Relaxed point defects in InGaTeO6 (P-31c)

Each is one defect in a periodic cell, named by the atoms that it adds and removes. Nearby atoms may have rearranged, and its site needn't be the most stable one. Unless it was free, the lattice is the bulk crystal's, which may come from another functional.

O in place of one Te atom (Ga8In8O49Te7, charge +2, atomic moments summing to 1.7 μB), loosely relaxed in r2SCAN:
72
Lattice="-5.0809 -8.8003 0 5.0809 -8.8003 0 2.5404 -4.4002 9.194" pbc="T T T"
In -2.548 -13.179 0.003
O 4.063 -7.214 1.13
O -0.746 -13.155 1.211
O -3.468 -11.584 1.234
O 1.581 -11.614 1.226
O -0.922 -10.453 1.18
O 4.208 -10.405 1.228
O -0.677 -4.391 1.243
O 1.781 -8.775 1.269
O 1.588 -6.008 1.27
O 1.746 -14.515 1.375
O -3.738 -8.583 1.673
O -0.9 -7.886 1.846
Ga -0.028 -14.674 2.163
O 2.537 -15.249 2.301
Te -0.015 -11.739 2.294
Ga 2.549 -10.274 2.293
Ga -2.546 -10.221 2.3
Te 2.537 -7.33 2.296
Te 0.019 -2.94 2.302
Ga 0.027 -5.859 2.43
O 0.882 -16.675 2.746
O -1.356 -8.592 2.921
O 3.322 -14.512 3.22
O -1.582 -14.813 3.323
O 3.301 -8.765 3.332
O 0.665 -13.196 3.356
O -1.602 -11.579 3.368
O 3.494 -11.617 3.36
O 0.888 -10.415 3.364
O 5.996 -10.444 3.418
O 1.005 -7.22 3.448
O 0.765 -4.351 3.381
In -2.482 -13.18 4.591
In 2.445 -13.063 4.643
In 0.133 -8.854 4.671
In 5.015 -8.95 4.677
O 1.855 -17.672 5.722
O -0.863 -7.226 5.717
O -0.861 -16.033 5.805
O 1.582 -14.753 5.765
O 4.324 -13.231 5.792
O 1.642 -5.932 5.81
O -0.717 -13.222 5.88
O -3.393 -11.645 5.875
O 1.619 -11.591 5.936
O -0.908 -10.37 5.873
O 4.089 -10.424 5.889
O 1.851 -8.873 5.905
Ga 2.538 -16.162 6.785
Te 5.08 -14.68 6.782
Te 2.546 -19.07 6.894
Te 0.01 -14.682 6.882
Ga 5.079 -11.751 6.903
Ga 2.567 -7.332 6.877
Ga -0.019 -11.744 7.004
Te 2.531 -10.292 7.013
O 0.917 -19.112 7.909
O 3.274 -17.62 7.912
O 0.894 -16.045 7.886
O 3.493 -14.829 7.854
O 5.731 -13.268 7.922
O 0.887 -7.186 7.882
O -1.593 -14.76 7.952
O 0.72 -13.278 8.024
O 3.408 -11.666 8.022
O -1.681 -11.595 8.027
O 3.286 -8.831 7.984
O 0.948 -10.377 8.095
In 2.611 -13.381 9.121
In 7.491 -13.226 9.101
In 0.051 -8.669 9.143

O in place of one Te atom (Ga8In8O49Te7, charge +4, atomic moments summing to 1.7 μB), loosely relaxed in r2SCAN:
72
Lattice="-5.0809 -8.8003 0 5.0809 -8.8003 0 2.5404 -4.4002 9.194" pbc="T T T"
O -3.227 -8.895 0.963
O 4.135 -10.551 1.15
O -0.864 -10.383 1.143
O -0.773 -13.135 1.201
O 1.594 -11.667 1.186
O 1.777 -8.796 1.229
O 4.114 -7.242 1.245
O 1.484 -2.983 1.196
O 1.543 -14.95 1.394
O 1.519 -6.021 1.365
O -0.895 -4.571 1.565
O -0.956 -7.814 1.921
Ga -2.636 -10.372 2.01
Te -0.011 -11.709 2.241
O 1.865 -15.916 2.263
Ga -0.199 -14.565 2.328
Ga 2.551 -10.288 2.26
Te 2.512 -7.369 2.293
Te -0.061 -2.97 2.341
Ga 0.073 -5.83 2.736
O -1.337 -8.56 2.836
O 0.871 -19.09 3.207
O 0.959 -15.936 3.266
O 0.702 -13.137 3.325
O -1.632 -11.513 3.267
O 0.898 -10.413 3.304
O 3.297 -8.794 3.314
O 3.459 -11.6 3.435
O 3.336 -5.983 3.379
O 0.979 -7.365 3.45
O 0.771 -4.253 3.498
O 3.724 -14.974 4.113
In -2.448 -13.071 4.611
In 5.029 -8.91 4.647
In 2.466 -13.096 4.686
In 0.225 -8.972 4.686
O -0.941 -6.952 5.287
O 1.866 -17.619 5.734
O -0.861 -16.019 5.794
O 1.563 -14.736 5.803
O -3.401 -11.556 5.844
O -0.896 -10.346 5.828
O 1.641 -5.878 5.751
O -0.697 -13.186 5.864
O 4.332 -13.089 5.873
O 1.633 -11.554 5.939
O 4.131 -10.34 5.95
O 1.903 -8.862 5.877
Te 5.131 -14.547 6.769
Ga 2.563 -7.311 6.83
Te 2.572 -19.03 6.878
Ga 2.427 -16.138 6.857
Te -0.026 -14.664 6.883
Ga -0.005 -11.728 7.005
Ga 5.119 -11.664 6.953
Te 2.544 -10.267 7.026
O 0.79 -7.245 7.694
O 3.346 -17.559 7.843
O 3.526 -14.846 7.764
O 0.836 -16.02 7.941
O -1.641 -14.744 7.907
O 0.978 -19.092 7.96
O 0.749 -13.263 7.988
O 5.786 -13.226 7.963
O -1.666 -11.549 7.992
O 3.195 -8.794 8.043
O 3.433 -11.604 8.069
O 0.935 -10.353 8.095
In 2.661 -13.366 9.019
In 0.087 -8.684 9.143
In 7.56 -13.213 9.17
In 5.017 -8.865 9.19

O in place of one Te atom (Ga8In8O49Te7, charge -2, atomic moments summing to 1.7 μB), loosely relaxed in r2SCAN:
72
Lattice="-5.0809 -8.8003 0 5.0809 -8.8003 0 2.5404 -4.4002 9.194" pbc="T T T"
In 2.549 -13.187 0.049
In 0.01 -8.816 0.044
In 2.501 -4.395 0.039
In 0.021 -17.588 0.054
O 1.48 -14.646 1.024
O -0.784 -13.101 1.216
O 1.586 -11.606 1.236
O -0.889 -10.419 1.178
O 4.213 -10.431 1.243
O 4.107 -7.223 1.221
O 1.852 -8.763 1.266
O -3.408 -8.744 1.292
O -0.843 -7.443 1.32
O 1.627 -5.974 1.258
O -0.725 -4.396 1.268
O 1.615 -2.827 1.253
Ga 0.015 -14.605 2.148
Te -0.027 -11.692 2.299
Ga 2.569 -10.263 2.298
Ga -2.517 -10.043 2.283
Te 2.523 -7.289 2.301
Te 0.038 -2.962 2.312
Ga -0.255 -6.019 2.373
O 2.024 -16.088 2.583
O 0.894 -15.98 3.322
O -1.631 -14.759 3.334
O 0.688 -13.144 3.328
O -1.51 -8.838 3.286
O -1.618 -11.616 3.351
O 3.51 -11.62 3.371
O 0.928 -10.41 3.366
O 5.972 -10.388 3.382
O 3.301 -8.732 3.352
O 0.985 -7.209 3.425
O 0.722 -4.388 3.378
O 3.322 -14.736 3.454
In -2.535 -13.19 4.548
In 2.529 -13.198 4.549
In 5.063 -8.867 4.601
In 0.047 -8.801 4.594
O 1.83 -17.649 5.778
O -0.876 -16.039 5.813
O 1.586 -14.769 5.821
O -0.736 -13.254 5.832
O -3.415 -11.615 5.833
O 4.37 -13.225 5.872
O 1.673 -11.643 5.856
O -0.909 -10.367 5.86
O 4.137 -10.372 5.854
O 1.818 -8.863 5.853
O -0.851 -7.211 5.858
O 1.617 -5.947 5.86
Te 2.553 -19.067 6.88
Ga 2.545 -16.13 6.863
Te -0.006 -14.688 6.884
Te 5.085 -14.665 6.907
Ga -0.005 -11.757 6.928
Ga 5.102 -11.744 6.918
Te 2.541 -10.295 6.916
Ga 2.539 -7.347 6.892
O 0.939 -19.13 7.93
O 3.261 -17.619 7.907
O 0.862 -16.052 7.916
O -1.602 -14.78 7.939
O 3.471 -14.74 7.95
O 0.719 -13.267 7.946
O -1.692 -11.642 7.917
O 3.268 -8.845 7.949
O 5.832 -13.249 7.978
O 3.436 -11.622 7.962
O 0.958 -10.385 7.98
O 0.876 -7.228 7.957

O in place of one Te atom (Ga8In8O49Te7, charge -4), loosely relaxed in r2SCAN:
72
Lattice="-5.0809 -8.8003 0 5.0809 -8.8003 0 2.5404 -4.4002 9.194" pbc="T T T"
In -0.005 -17.568 0.042
In 2.568 -13.181 0.046
In 0.016 -8.757 0.077
In 2.523 -4.378 0.051
O 1.488 -14.596 0.862
O -0.864 -7.314 1.096
O -0.766 -13.092 1.213
O 1.606 -11.563 1.217
O 4.255 -10.391 1.247
O 1.883 -8.745 1.25
O 4.111 -7.213 1.172
O 1.681 -5.943 1.23
O -0.682 -4.345 1.226
O -3.422 -11.594 1.267
O -0.871 -10.368 1.29
O -3.437 -8.81 1.424
Ga 0.188 -14.657 2.079
Te 0.016 -11.726 2.297
Ga 2.587 -10.24 2.294
O -3.148 -7.682 2.308
Te 2.545 -7.252 2.285
Ga -0.369 -6.08 2.299
Te 0.072 -2.967 2.309
Ga -2.44 -10.109 2.513
O 0.802 -16.173 3.17
O -1.593 -14.767 3.329
O 0.748 -13.174 3.302
O 3.53 -11.594 3.343
O 3.287 -8.719 3.345
O -1.56 -11.718 3.38
O 0.954 -10.431 3.376
O 5.969 -10.43 3.421
O 0.973 -7.217 3.366
O 0.771 -4.371 3.364
O 3.382 -14.686 3.486
O -1.718 -9.014 3.718
In 2.587 -13.205 4.52
In 2.549 -4.427 4.543
In 0.019 -17.623 4.555
In 0.036 -8.789 4.554
O -0.884 -16.019 5.83
O 1.569 -14.764 5.824
O -0.732 -13.252 5.835
O 1.699 -11.66 5.845
O -3.397 -11.602 5.833
O 4.159 -10.335 5.813
O 1.828 -8.837 5.824
O 1.738 -17.637 5.871
O 4.403 -13.197 5.872
O -0.887 -10.39 5.918
O -0.842 -7.181 5.873
O 1.618 -5.94 5.866
Ga 2.534 -16.118 6.838
Te 2.564 -19.052 6.892
Te -0.014 -14.676 6.893
Te 5.078 -14.64 6.914
Ga 0.01 -11.749 6.949
Ga 5.122 -11.711 6.895
Te 2.565 -10.283 6.875
Ga 2.535 -7.336 6.896
O 3.263 -17.574 7.867
O 3.453 -14.699 7.943
O -1.705 -11.68 7.909
O 3.475 -11.591 7.917
O 0.979 -10.338 7.911
O 3.286 -8.83 7.923
O 0.957 -19.139 7.952
O 0.861 -16.01 7.951
O -1.611 -14.755 7.958
O 0.7 -13.26 7.963
O 5.833 -13.232 7.975
O 0.881 -7.201 7.964

O in place of one Te atom (Ga8In8O49Te7, charge +3, atomic moments summing to 0.8 μB), loosely relaxed in r2SCAN:
72
Lattice="-5.0809 -8.8003 0 5.0809 -8.8003 0 2.5404 -4.4002 9.194" pbc="T T T"
O 4.076 -7.228 1.139
O -0.732 -13.166 1.204
O 1.59 -11.627 1.225
O -0.922 -10.462 1.18
O 4.216 -10.414 1.229
O 1.605 -2.805 1.236
O 1.782 -8.79 1.264
O 1.623 -6.019 1.256
O -0.694 -4.415 1.259
O 1.753 -14.518 1.415
O -3.751 -8.579 1.717
O -0.888 -7.888 1.824
Ga -0.087 -14.673 2.187
O 2.54 -15.233 2.297
Te -0.009 -11.746 2.287
Ga -2.544 -10.273 2.303
Ga 2.552 -10.281 2.292
Te 2.541 -7.354 2.294
Te 0.015 -2.946 2.313
Ga 0.1 -5.858 2.403
O 0.879 -16.675 2.767
O -1.344 -8.584 2.876
O 3.311 -14.498 3.162
O 0.682 -13.216 3.345
O 3.308 -8.779 3.333
O 3.474 -6.026 3.337
O -1.59 -11.601 3.368
O 3.486 -11.628 3.363
O 5.998 -10.452 3.42
O 0.885 -10.422 3.361
O 0.999 -7.236 3.436
O 0.757 -4.36 3.388
In -2.484 -13.178 4.609
In 2.426 -13.011 4.688
In 5.004 -8.96 4.707
In 0.148 -8.867 4.695
O 1.855 -17.673 5.716
O 1.591 -14.74 5.747
O -0.863 -7.222 5.688
O -0.857 -16.026 5.807
O 4.311 -13.22 5.778
O 1.64 -5.928 5.799
O -0.709 -13.211 5.879
O -3.398 -11.645 5.882
O -0.911 -10.371 5.878
O 4.073 -10.423 5.905
O 1.857 -8.863 5.921
O 1.599 -11.557 5.957
Ga 2.539 -16.161 6.766
Te 5.074 -14.672 6.757
Te 2.543 -19.067 6.895
Te 0.02 -14.672 6.877
Ga 5.069 -11.743 6.908
Ga 2.575 -7.317 6.875
Ga -0.028 -11.737 7.024
Te 2.526 -10.277 7.044
O 3.498 -14.841 7.838
O 0.916 -19.109 7.911
O 3.276 -17.614 7.908
O 0.905 -16.035 7.877
O 5.713 -13.266 7.912
O 0.894 -7.161 7.868
O -1.586 -14.751 7.95
O 0.726 -13.273 8.024
O 3.399 -11.663 8.032
O -1.686 -11.586 8.044
O 3.278 -8.815 8.007
O 0.933 -10.36 8.122
In 2.622 -13.4 9.094
In 7.473 -13.234 9.072
In 0.049 -8.626 9.102
In 0.007 -17.573 9.178

O in place of one Te atom (Ga8In8O49Te7, charge +1, atomic moments summing to 0.9 μB), loosely relaxed in r2SCAN:
72
Lattice="-5.0809 -8.8003 0 5.0809 -8.8003 0 2.5404 -4.4002 9.194" pbc="T T T"
In -2.548 -13.183 0.019
O 4.045 -7.201 1.117
O -0.748 -13.202 1.233
O -3.453 -11.572 1.238
O 1.574 -11.641 1.228
O -0.932 -10.48 1.164
O 4.206 -10.446 1.235
O -0.676 -4.412 1.235
O 1.826 -8.8 1.256
O 1.597 -6.027 1.255
O 1.755 -14.538 1.376
O -3.771 -8.55 1.731
O -0.789 -7.819 1.756
Ga 0.005 -14.741 2.217
O 2.534 -15.294 2.308
Te -0.034 -11.763 2.286
Ga 2.55 -10.301 2.297
Ga -2.542 -10.116 2.299
Te 2.54 -7.347 2.297
Te 0.04 -2.967 2.307
Ga -0.01 -5.94 2.371
O 0.782 -16.616 2.829
O -1.32 -8.552 2.858
O 3.314 -14.537 3.225
O -1.59 -14.828 3.336
O 3.264 -8.79 3.346
O 0.661 -13.213 3.367
O -1.615 -11.564 3.364
O 3.505 -11.646 3.361
O 0.891 -10.452 3.36
O 6.009 -10.473 3.431
O 0.765 -4.404 3.355
O 1.029 -7.211 3.464
In -2.493 -13.185 4.574
In 2.448 -13.069 4.639
In 5.033 -8.917 4.623
In 0.094 -8.843 4.603
O 1.872 -17.66 5.721
O -0.862 -7.207 5.731
O -0.866 -16.024 5.808
O 1.579 -14.747 5.772
O 4.329 -13.219 5.795
O 1.635 -5.92 5.821
O -0.723 -13.218 5.881
O -3.39 -11.643 5.875
O 1.618 -11.591 5.925
O -0.906 -10.359 5.873
O 4.096 -10.399 5.87
O 1.817 -8.864 5.897
Ga 2.546 -16.147 6.8
Te 5.079 -14.66 6.808
Te 2.546 -19.064 6.891
Te 0.004 -14.678 6.89
Ga 5.08 -11.737 6.903
Ga 2.555 -7.325 6.869
Ga -0.018 -11.739 7
Te 2.533 -10.278 6.984
O 0.915 -19.094 7.898
O 3.278 -17.615 7.917
O 0.889 -16.049 7.883
O 3.485 -14.796 7.871
O 5.753 -13.251 7.931
O 0.883 -7.18 7.893
O -1.598 -14.755 7.957
O 0.715 -13.273 8.025
O -1.679 -11.585 8.028
O 3.408 -11.648 8.003
O 3.279 -8.821 7.974
O 0.955 -10.377 8.086
In 0.056 -8.677 9.148
In 2.6 -13.336 9.178
In 7.517 -13.225 9.166

O in place of one Te atom (Ga8In8O49Te7, charge -1, atomic moments summing to 0.9 μB), loosely relaxed in r2SCAN:
72
Lattice="-5.0809 -8.8003 0 5.0809 -8.8003 0 2.5404 -4.4002 9.194" pbc="T T T"
In 0.005 -17.607 0.031
In 2.549 -13.18 0.033
In 0.013 -8.827 0.018
In 2.508 -4.391 0.022
O 1.52 -14.725 1.072
O -3.302 -8.789 1.132
O -0.76 -13.123 1.217
O 1.589 -11.615 1.249
O -0.876 -10.393 1.203
O 4.193 -10.418 1.238
O -0.875 -7.272 1.154
O 1.836 -8.754 1.255
O 4.137 -7.244 1.255
O 1.642 -5.959 1.275
O -0.741 -4.381 1.27
O 1.609 -2.83 1.254
Ga 0.004 -14.619 2.204
Te -0.026 -11.703 2.302
Ga 2.549 -10.257 2.309
Ga -2.552 -10.09 2.259
Te 2.527 -7.299 2.305
Te 0.018 -2.944 2.306
Ga -0.176 -5.95 2.369
O 2.082 -16.131 2.679
O -1.626 -14.767 3.349
O 0.702 -13.156 3.336
O -1.628 -11.607 3.339
O 5.955 -10.352 3.345
O -1.612 -8.788 3.276
O 0.965 -16.029 3.376
O 3.497 -11.613 3.378
O 0.88 -10.387 3.37
O 3.274 -8.742 3.365
O 0.951 -7.238 3.383
O 0.713 -4.375 3.371
O 3.422 -14.751 3.52
In -2.539 -13.181 4.563
In 2.537 -13.192 4.575
In 5.046 -8.88 4.628
In 0.003 -8.793 4.608
O 1.831 -17.648 5.796
O -0.877 -16.044 5.808
O 1.583 -14.785 5.807
O -0.739 -13.25 5.833
O -3.426 -11.608 5.827
O 1.811 -8.86 5.849
O 1.606 -5.947 5.841
O 4.355 -13.227 5.874
O 1.663 -11.632 5.859
O -0.914 -10.368 5.862
O 4.134 -10.382 5.857
O -0.853 -7.225 5.867
Te 2.547 -19.072 6.884
Ga 2.542 -16.139 6.873
Te -0.005 -14.689 6.876
Te 5.087 -14.666 6.902
Ga -0.007 -11.761 6.932
Ga 5.096 -11.743 6.92
Te 2.535 -10.291 6.918
Ga 2.538 -7.346 6.881
O 0.937 -19.129 7.936
O 3.266 -17.635 7.933
O 0.864 -16.049 7.917
O -1.603 -14.784 7.926
O 3.476 -14.757 7.948
O 0.743 -13.274 7.926
O -1.691 -11.634 7.926
O 3.268 -8.844 7.948
O 5.827 -13.246 7.971
O 3.431 -11.616 7.972
O 0.953 -10.378 7.992
O 0.881 -7.223 7.956

O in place of one Te atom (Ga8In8O49Te7, charge -3, atomic moments summing to 0.9 μB), loosely relaxed in r2SCAN:
72
Lattice="-5.0809 -8.8003 0 5.0809 -8.8003 0 2.5404 -4.4002 9.194" pbc="T T T"
In -0.012 -17.566 0.025
In -2.511 -4.418 0.049
In 2.521 -4.386 0.042
In 0.005 -8.742 0.065
O 1.501 -14.663 0.958
O -0.861 -7.311 1.124
O -0.751 -13.104 1.214
O 1.615 -11.595 1.226
O 4.259 -10.381 1.247
O 4.123 -7.223 1.191
O 1.684 -5.946 1.243
O -0.685 -4.343 1.215
O -3.427 -11.584 1.262
O -0.873 -10.377 1.276
O 1.878 -8.752 1.25
O -3.385 -8.749 1.413
Ga 0.118 -14.648 2.145
Te 0.02 -11.721 2.298
Ga 2.584 -10.242 2.296
O -3.067 -7.636 2.299
Te 2.541 -7.272 2.287
Ga -0.324 -6.054 2.297
Te 0.055 -2.964 2.307
Ga -2.466 -10.173 2.447
O 0.891 -16.159 3.179
O -1.584 -14.777 3.331
O 0.738 -13.167 3.318
O 3.521 -11.597 3.342
O 3.302 -8.722 3.346
O -1.564 -11.697 3.38
O 0.929 -10.403 3.368
O 5.967 -10.417 3.401
O 0.976 -7.222 3.377
O 0.772 -4.368 3.351
O 3.397 -14.689 3.467
O -1.784 -8.97 3.633
In 2.594 -13.223 4.529
In 0.001 -8.766 4.546
In 0.022 -17.629 4.569
In 2.542 -4.424 4.552
O -0.879 -16.021 5.828
O 1.574 -14.771 5.832
O -0.738 -13.251 5.828
O 1.695 -11.654 5.831
O -3.4 -11.602 5.833
O 4.159 -10.337 5.813
O 1.818 -8.836 5.818
O 1.762 -17.63 5.873
O 4.399 -13.209 5.874
O -0.909 -10.366 5.876
O -0.855 -7.197 5.883
O 1.613 -5.944 5.864
Te 2.559 -19.056 6.892
Ga 2.536 -16.118 6.878
Te -0.012 -14.674 6.893
Te 5.08 -14.649 6.921
Ga 0.011 -11.746 6.908
Ga 5.112 -11.716 6.894
Te 2.555 -10.277 6.866
Ga 2.531 -7.339 6.894
O 3.27 -17.605 7.91
O -1.685 -11.66 7.912
O 3.462 -11.586 7.914
O 0.96 -10.342 7.903
O 3.28 -8.831 7.923
O 0.955 -19.143 7.954
O 0.858 -16.013 7.958
O -1.612 -14.751 7.959
O 3.457 -14.705 7.956
O 0.697 -13.252 7.955
O 5.83 -13.231 7.975
O 0.877 -7.209 7.969

O in place of one In atom (Ga8In7O49Te8, charge +1, atomic moments summing to 1.7 μB), loosely relaxed in r2SCAN:
72
Lattice="-5.0809 -8.8003 0 5.0809 -8.8003 0 2.5404 -4.4002 9.194" pbc="T T T"
O -4.526 -8.797 0.423
O -3.409 -8.824 0.962
O -0.74 -13.141 1.239
O 1.592 -11.655 1.209
O 4.155 -10.506 1.202
O 1.823 -8.755 1.16
O 4.105 -7.141 1.211
O 1.641 -5.979 1.222
O 1.671 -14.775 1.264
O -0.918 -10.385 1.266
O -0.993 -7.255 1.254
O -0.75 -4.413 1.255
O 1.612 -2.876 1.281
Ga 2.557 -10.272 2.238
Ga -0.056 -14.655 2.282
Te 0.022 -11.736 2.287
Te 2.549 -7.325 2.254
Ga 0.044 -5.856 2.298
Te -0.036 -2.962 2.292
Ga -2.526 -10.404 2.404
Te -2.507 -7.191 2.397
O 0.91 -16.098 3.288
O 0.737 -13.178 3.339
O 0.893 -10.37 3.312
O 5.928 -10.35 3.302
O -1.909 -8.775 3.255
O 3.284 -8.774 3.285
O 0.926 -7.288 3.315
O 3.466 -14.744 3.44
O -1.551 -11.677 3.41
O 3.462 -11.659 3.382
O 3.374 -5.985 3.381
O 0.729 -4.358 3.371
In 2.52 -13.135 4.642
In 0.04 -8.831 4.596
In 5.043 -8.821 4.606
In 2.548 -4.417 4.621
O 1.806 -17.657 5.799
O -0.863 -16.029 5.79
O 1.601 -14.752 5.812
O 4.352 -13.24 5.844
O 1.63 -11.584 5.842
O 4.121 -10.369 5.826
O -0.946 -10.326 5.772
O 1.836 -8.819 5.835
O -0.884 -7.228 5.786
O -0.731 -13.241 5.854
O -3.416 -11.653 5.87
O 1.605 -5.901 5.898
Te 2.554 -19.065 6.89
Ga 2.522 -16.153 6.859
Te -0.003 -14.69 6.886
Te 5.041 -14.709 6.868
Ga -0.019 -11.726 6.902
Ga 5.068 -11.707 6.885
Te 2.532 -10.261 6.905
Ga 2.557 -7.328 6.927
O 0.925 -19.125 7.92
O 3.264 -17.605 7.924
O 0.91 -16.027 7.928
O 3.469 -14.753 7.942
O 3.405 -11.628 7.943
O -1.59 -11.496 7.949
O 0.845 -7.24 7.92
O -1.536 -14.864 7.951
O 0.73 -13.248 7.952
O 5.812 -13.246 7.987
O 0.943 -10.344 7.958
O 3.274 -8.849 7.959
In 0.004 -17.587 9.173
In 2.517 -13.214 9.181
In -0.008 -8.8 9.16

O in place of one In atom (Ga8In7O49Te8, charge +3, atomic moments summing to 1.7 μB), loosely relaxed in r2SCAN:
72
Lattice="-5.0809 -8.8003 0 5.0809 -8.8003 0 2.5404 -4.4002 9.194" pbc="T T T"
O -4.854 -9.13 0.683
O 4.519 -10.215 1.126
O -3.591 -9.041 1.131
O 4.083 -7.139 1.14
O 1.635 -14.821 1.16
O -0.717 -13.147 1.215
O 1.637 -11.609 1.222
O 1.833 -8.758 1.167
O -1.008 -7.246 1.214
O 1.637 -5.966 1.212
O -0.703 -4.308 1.247
O -0.894 -10.377 1.266
O 1.672 -2.918 1.333
Ga -0.037 -14.631 2.266
Te 0.022 -11.739 2.274
Ga 2.466 -10.217 2.311
Te 2.5 -7.302 2.259
Te -2.542 -7.214 2.336
Ga 0.002 -5.871 2.269
Ga -2.488 -10.369 2.407
Te 0.099 -3.003 2.39
O 0.881 -16.088 3.244
O 3.512 -11.539 3.249
O 3.335 -8.748 3.218
O 0.774 -13.174 3.311
O -1.907 -8.745 3.253
O 0.903 -7.285 3.313
O 3.395 -5.994 3.34
O 3.41 -14.715 3.355
O -1.537 -11.683 3.405
O 0.867 -10.375 3.351
O 5.987 -10.406 3.405
O 0.733 -4.428 3.428
In -2.479 -13.24 4.629
In 2.51 -13.157 4.643
In 0.02 -8.825 4.621
In 5.035 -8.788 4.628
O 1.807 -17.629 5.782
O -0.874 -16.003 5.783
O 1.578 -14.737 5.824
O 4.341 -13.231 5.82
O 1.662 -11.58 5.816
O 4.138 -10.367 5.817
O -0.954 -10.349 5.809
O 1.839 -8.815 5.82
O -0.911 -7.231 5.777
O -0.74 -13.212 5.884
O -3.367 -11.695 5.937
O 1.6 -5.907 5.877
Te 5.041 -14.709 6.836
Te 2.529 -19.021 6.856
Ga 2.512 -16.117 6.868
Te -0.018 -14.685 6.92
Ga 0.034 -11.734 6.877
Ga 5.051 -11.716 6.894
Te 2.54 -10.25 6.897
Ga 2.556 -7.322 6.923
O 0.935 -19.132 7.927
O 3.269 -17.642 7.931
O 0.917 -16.028 7.941
O 3.486 -14.753 7.93
O 3.405 -11.619 7.943
O 0.92 -10.339 7.933
O 0.845 -7.213 7.925
O -1.55 -14.876 7.963
O 0.714 -13.233 7.975
O 5.806 -13.244 7.972
O -1.666 -11.627 7.958
O 3.267 -8.849 7.957
In 0.005 -17.568 9.143
In 2.514 -13.22 9.152
In 0.013 -8.767 9.15

O in place of one In atom (Ga8In7O49Te8, charge -1, atomic moments summing to 1.8 μB), loosely relaxed in r2SCAN:
72
Lattice="-5.0809 -8.8003 0 5.0809 -8.8003 0 2.5404 -4.4002 9.194" pbc="T T T"
In 2.535 -13.226 0.04
In -0.029 -8.769 0.024
In 2.522 -4.405 0.02
O -0.746 -13.157 1.227
O 1.587 -11.671 1.235
O -0.864 -10.386 1.228
O 1.78 -8.746 1.241
O 1.678 -14.766 1.266
O 4.118 -10.496 1.284
O -3.174 -8.768 1.261
O -0.914 -7.225 1.256
O 4.075 -7.144 1.273
O 1.623 -5.966 1.261
O -0.741 -4.397 1.261
O 1.592 -2.885 1.272
Ga -0.017 -14.688 2.271
Te -0.014 -11.739 2.278
Ga 2.547 -10.271 2.284
Ga -2.573 -10.243 2.26
Te -2.543 -7.356 2.286
Te 2.535 -7.309 2.303
Ga -0.013 -5.861 2.326
Te -0.031 -2.939 2.307
O 0.686 -13.17 3.348
O -1.609 -11.623 3.339
O 0.889 -10.412 3.337
O 0.941 -16.03 3.362
O 3.403 -14.797 3.374
O 3.455 -11.702 3.421
O 5.941 -10.4 3.376
O -1.785 -8.758 3.39
O 3.237 -8.76 3.361
O 0.936 -7.241 3.383
O 3.379 -5.956 3.407
O 0.706 -4.361 3.392
In 0 -17.574 4.525
In 0.01 -8.851 4.538
In -2.523 -13.167 4.571
In 2.488 -13.215 4.565
O 1.814 -17.657 5.821
O -0.835 -16.04 5.793
O 1.618 -14.746 5.843
O -0.73 -13.238 5.845
O 1.653 -11.619 5.84
O -0.921 -10.338 5.793
O 4.098 -10.316 5.782
O 1.792 -8.819 5.847
O -0.916 -7.243 5.767
O 4.438 -13.229 5.935
O -3.406 -11.647 5.876
O 1.612 -5.912 5.899
Te 5.047 -14.793 6.82
Ga 5.064 -11.596 6.785
Te 2.579 -19.054 6.9
Ga 2.493 -16.154 6.881
Te -0.011 -14.678 6.905
Ga -0.027 -11.746 6.925
Te 2.515 -10.265 6.883
Ga 2.596 -7.344 6.909
O 0.926 -19.124 7.912
O 3.289 -17.586 7.929
O 0.897 -16.027 7.949
O -1.553 -14.871 7.934
O 3.52 -14.745 7.943
O 0.764 -13.245 7.933
O 3.448 -11.614 7.912
O -1.606 -11.504 7.946
O 3.27 -8.866 7.945
O 0.864 -7.232 7.936
O 0.945 -10.355 7.96
O 5.871 -13.173 8.171
O 7.008 -13.2 8.728

O in place of one In atom (Ga8In7O49Te8, charge -3), loosely relaxed in r2SCAN:
72
Lattice="-5.0809 -8.8003 0 5.0809 -8.8003 0 2.5404 -4.4002 9.194" pbc="T T T"
In -0.005 -8.794 0.006
In -2.551 -4.426 0.005
In 2.539 -4.401 0.006
O 1.585 -11.669 1.248
O -0.865 -10.393 1.247
O -0.903 -7.239 1.248
O 1.69 -14.746 1.304
O -0.735 -13.154 1.251
O 4.15 -10.478 1.27
O -3.177 -8.771 1.257
O 1.761 -8.75 1.291
O 4.093 -7.151 1.293
O 1.636 -5.965 1.26
O -0.741 -4.405 1.257
O 1.61 -2.898 1.29
Ga -0.019 -14.69 2.302
Te -0.008 -11.734 2.308
Ga 2.567 -10.268 2.276
Ga -2.566 -10.248 2.275
Te -2.533 -7.371 2.282
Te 2.558 -7.307 2.309
Ga -0.004 -5.866 2.327
Te -0.04 -2.932 2.296
O 0.956 -16.043 3.372
O 3.415 -14.82 3.367
O 0.701 -13.168 3.374
O 3.445 -11.692 3.405
O -1.609 -11.638 3.359
O 0.89 -10.401 3.354
O 5.953 -10.406 3.377
O -1.772 -8.766 3.392
O 3.249 -8.764 3.375
O 0.948 -7.233 3.385
O 3.379 -5.94 3.424
O 0.707 -4.356 3.38
In 0.018 -17.594 4.561
In -2.544 -13.188 4.636
In 2.519 -13.223 4.59
In 0.013 -8.815 4.584
O 1.826 -17.679 5.836
O -0.846 -16.051 5.792
O 1.584 -14.774 5.821
O 4.309 -13.229 5.805
O 1.654 -11.596 5.829
O -0.919 -10.333 5.788
O 4.137 -10.34 5.811
O 1.819 -8.815 5.841
O -0.898 -7.222 5.802
O -0.732 -13.238 5.87
O -3.407 -11.62 5.862
O 1.602 -5.935 5.878
Ga 5.072 -11.705 6.846
Te 2.593 -19.088 6.944
Ga 2.513 -16.161 6.867
Te -0.013 -14.7 6.916
Te 5.025 -14.705 6.881
Ga 0.002 -11.734 6.918
Te 2.541 -10.256 6.878
Ga 2.563 -7.302 6.945
O 0.927 -19.121 7.924
O 3.279 -17.58 7.944
O 0.914 -16.056 7.946
O 3.403 -14.764 7.942
O 0.786 -13.251 7.919
O 3.407 -11.606 7.927
O 3.287 -8.86 7.946
O 0.846 -7.271 7.931
O -1.491 -14.919 7.987
O -1.472 -11.396 8.017
O 0.98 -10.334 7.957
O 5.566 -13.183 8.051
O 6.955 -13.076 8.233
